Relaxed crystal structures

ZrCuGe (Pnma), relaxed in r2SCAN:
{"group": "Pnma", "cell": {"a": 6.56, "b": 4, "c": 7.367}, "sites": [["Zr", "4c", 0.0086, 0.25, 0.1973], ["Cu", "4c", 0.1734, 0.25, 0.5783], ["Ge", "4c", 0.2784, 0.25, 0.9013]]}

Zr4Co4Ge7 (I4/mmm), relaxed in r2SCAN:
{"group": "I4/mmm", "cell": {"a": 13.169, "c": 5.237}, "sites": [["Zr", "8h", 0.361, 0.361, 0], ["Zr", "8i", 0.1967, 0, 0], ["Co", "16k", 0.1477, 0.6477, 0.25], ["Ge", "4e", 0, 0, 0.2503], ["Ge", "8h", 0.2082, 0.2082, 0], ["Ge", "8i", 0.4065, 0, 0], ["Ge", "8j", 0.2069, 0.5, 0]]}

ZrCuGeAs (P4/nmm), relaxed in r2SCAN:
{"group": "P4/nmm", "origin": 2, "cell": {"a": 3.711, "c": 9.67}, "sites": [["Zr", "2c", 0.25, 0.25, 0.2733], ["Cu", "2a", 0.75, 0.25, 0], ["Ge", "2b", 0.75, 0.25, 0.5], ["As", "2c", 0.25, 0.25, 0.8263]]}

ZrMoGe (Pnma), relaxed in r2SCAN:
{"group": "Pnma", "cell": {"a": 7.028, "b": 3.574, "c": 8.343}, "sites": [["Zr", "4c", 0.0485, 0.25, 0.1676], ["Mo", "4c", 0.1277, 0.25, 0.5598], ["Ge", "4c", 0.2509, 0.25, 0.8615]]}

ZrVGe (I4/mmm), relaxed in r2SCAN:
{"group": "I4/mmm", "cell": {"a": 3.759, "c": 14.547}, "sites": [["Zr", "4e", 0, 0, 0.1763], ["V", "4c", 0, 0.5, 0], ["Ge", "4e", 0, 0, 0.3721]]}

Zr3Cu4Ge2 (P-62m), relaxed in r2SCAN:
{"group": "P-62m", "cell": {"a": 6.404, "c": 4.007}, "sites": [["Zr", "3f", 0.4081, 0, 0], ["Cu", "1a", 0, 0, 0], ["Cu", "3g", 0.7615, 0, 0.5], ["Ge", "2d", "1/3", "2/3", 0.5]]}
